Relaxed structures: Fm-3m YSb(100) on Fm-3m KCl(100)

1 cell of YSb(100) on 1 of KCl(100), with [01-1] along [011]; the film is strained by +0.8% and +0.8% in the plane and +0.0% along its normal. The learned potential PET-MAD placed the film on the substrate, for up to three pairs of terminations. DFT then relaxed up to 6 Å on each side of the interface, with the rest of the substrate held and the rest of the film rigid, and the same atoms of each slab alone.

The interface (6 Cl, 6 K, 4 Sb and 4 Y atoms), relaxed in r2SCAN+rVV10:
20
Lattice="4.4126 0 0 0 4.4126 0 0 0 43.2" pbc="T T F"
Cl 4.41 0.002 7.524
K 2.205 2.208 7.55
K 0.007 0.005 10.642
Cl 2.209 2.209 10.643
Cl 0 0 13.767
K 2.206 2.206 13.767
K 0 0 16.887
Cl 2.206 2.206 16.887
K 2.186 2.192 20.04
Cl 4.392 4.398 19.98
K 4.376 4.386 23.043
Cl 2.168 2.179 23.292
Y 2.166 2.177 26.331
Sb 4.371 4.383 26.319
Sb 2.164 2.176 29.426
Y 4.371 4.382 29.4
Y 2.166 2.175 32.549
Sb 4.37 4.382 32.472
Y 4.367 4.383 35.457
Sb 2.162 2.176 35.697

The strained slab of Fm-3m YSb(100) alone (4 Sb and 4 Y atoms), relaxed in r2SCAN+rVV10:
8
Lattice="4.4126 0 0 0 4.4126 0 0 0 23.04" pbc="T T F"
Sb 4.362 4.381 6.778
Y 2.156 2.175 7.01
Y 4.364 4.379 9.926
Sb 2.158 2.173 10.016
Sb 4.365 4.376 13.025
Y 2.162 2.169 13.102
Y 4.362 4.377 16.01
Sb 2.157 2.17 16.25
